Relaxed surfaces of C4Hf8Br8Pd (P3m1)

Miller indices refer to the conventional cell with roughly a = 6.9 Å, c = 10.0 Å. A slab's termination, or an adsorbate's site, needn't be the most stable one. Unless it was free, the lattice is the bulk crystal's, which may come from another functional.

A (0001) slab (16 Br, 8 C, 16 Hf and 2 Pd atoms), relaxed in PBEsol with the first 17 atoms held:
42
Lattice="6.8673 0 0 -3.4337 5.9473 0 0 0 32.913" pbc="T T F"
Br 1.679 0.969 13.638
Br 5.189 0.969 13.638
Br 0 3.965 13.636
Br 3.434 4.009 13.638
Pd 3.434 1.982 15.255
Br 0 1.98 17.658
Br 3.434 1.982 17.675
Br -1.719 4.957 17.658
Br 1.719 4.957 17.658
Hf 1.713 0.989 19.582
Hf 5.155 0.989 19.582
Hf 0 3.965 19.572
Hf 3.434 3.97 19.582
C 0 0 20.716
C 3.434 0.001 20.723
C 1.718 2.973 20.723
C 5.15 2.973 20.723
Br 0 1.982 7.503
Br 3.434 1.982 7.502
Br -1.717 4.956 7.503
Br 1.717 4.956 7.503
Hf 1.72 0.993 9.42
Hf 5.148 0.993 9.42
Hf 0 3.965 9.416
Hf 3.434 3.962 9.42
C 0 0 10.557
C 3.434 0.005 10.564
C 1.721 2.971 10.564
C 5.146 2.971 10.564
Hf 0 1.99 11.704
Hf 3.434 1.982 11.726
Hf -1.71 4.952 11.704
Hf 1.71 4.952 11.704
Hf 0 1.992 21.862
Hf 3.434 1.982 21.887
Hf -1.708 4.951 21.862
Hf 1.708 4.951 21.862
Br 1.65 0.953 23.793
Br 5.217 0.953 23.793
Br 0 3.965 23.798
Br 3.434 4.042 23.793
Pd 3.434 1.982 25.23

A (0001) slab (32 Br, 16 C, 32 Hf and 4 Pd atoms), relaxed in PBEsol with the first 58 atoms held:
84
Lattice="6.8673 0 0 0 11.8946 0 0 0 35.3154" pbc="T T F"
Hf 1.713 0.989 11.827
Hf 5.155 0.989 11.827
Hf 0 3.965 11.817
Hf 3.434 3.97 11.827
Hf 1.721 6.936 11.827
Hf 5.146 6.936 11.827
Hf 0 9.917 11.827
Hf 3.434 9.912 11.817
C 0 0 12.961
C 3.434 0.001 12.968
C 1.718 2.973 12.968
C 5.15 2.973 12.968
C 0 5.948 12.968
C 3.434 5.947 12.961
C 1.716 8.92 12.968
C 5.151 8.92 12.968
Hf 0 1.99 14.107
Hf 3.434 1.982 14.122
Hf 1.71 4.952 14.107
Hf 5.157 4.952 14.107
Hf 0 7.93 14.122
Hf 3.434 7.937 14.107
Hf 1.723 10.899 14.107
Hf 5.144 10.899 14.107
Br 1.679 0.969 16.041
Br 5.189 0.969 16.041
Br 0 3.965 16.039
Br 3.434 4.009 16.041
Br 1.755 6.917 16.041
Br 5.112 6.917 16.041
Br 3.434 9.912 16.039
Br 0 9.956 16.041
Pd 3.434 1.982 17.658
Pd 0 7.93 17.658
Br 0 1.98 20.06
Br 3.434 1.982 20.078
Br 1.719 4.957 20.06
Br 5.148 4.957 20.06
Br 0 7.93 20.078
Br 3.434 7.927 20.06
Br 1.715 10.905 20.06
Br 5.153 10.905 20.06
Hf 1.713 0.989 21.985
Hf 5.155 0.989 21.985
Hf 0 3.965 21.974
Hf 3.434 3.97 21.985
Hf 1.721 6.936 21.985
Hf 5.146 6.936 21.985
Hf 0 9.917 21.985
Hf 3.434 9.912 21.974
C 0 0 23.119
C 3.434 0.001 23.126
C 1.718 2.973 23.126
C 5.15 2.973 23.126
C 0 5.948 23.126
C 3.434 5.947 23.119
C 1.716 8.92 23.126
C 5.151 8.92 23.126
Pd 0 9.887 8.487
Br 0 1.976 9.903
Br 3.434 2.001 9.916
Br 1.723 4.947 9.909
Br 5.144 4.947 9.909
Br 0 7.823 9.899
Br 3.434 7.936 9.899
Br 1.786 10.952 9.895
Br 5.081 10.952 9.895
Hf 0 1.991 24.264
Hf 3.434 1.984 24.297
Hf 1.71 4.959 24.269
Hf 5.157 4.959 24.269
Hf 0 7.93 24.265
Hf 3.434 7.931 24.271
Hf 1.72 10.895 24.267
Hf 5.148 10.895 24.267
Br 1.634 0.932 26.196
Br 5.233 0.932 26.196
Br 0 3.956 26.195
Br 3.434 4.087 26.202
Br 1.709 6.95 26.184
Br 5.158 6.95 26.184
Br 0 9.889 26.181
Br 3.434 9.918 26.19
Pd 3.434 1.999 27.565
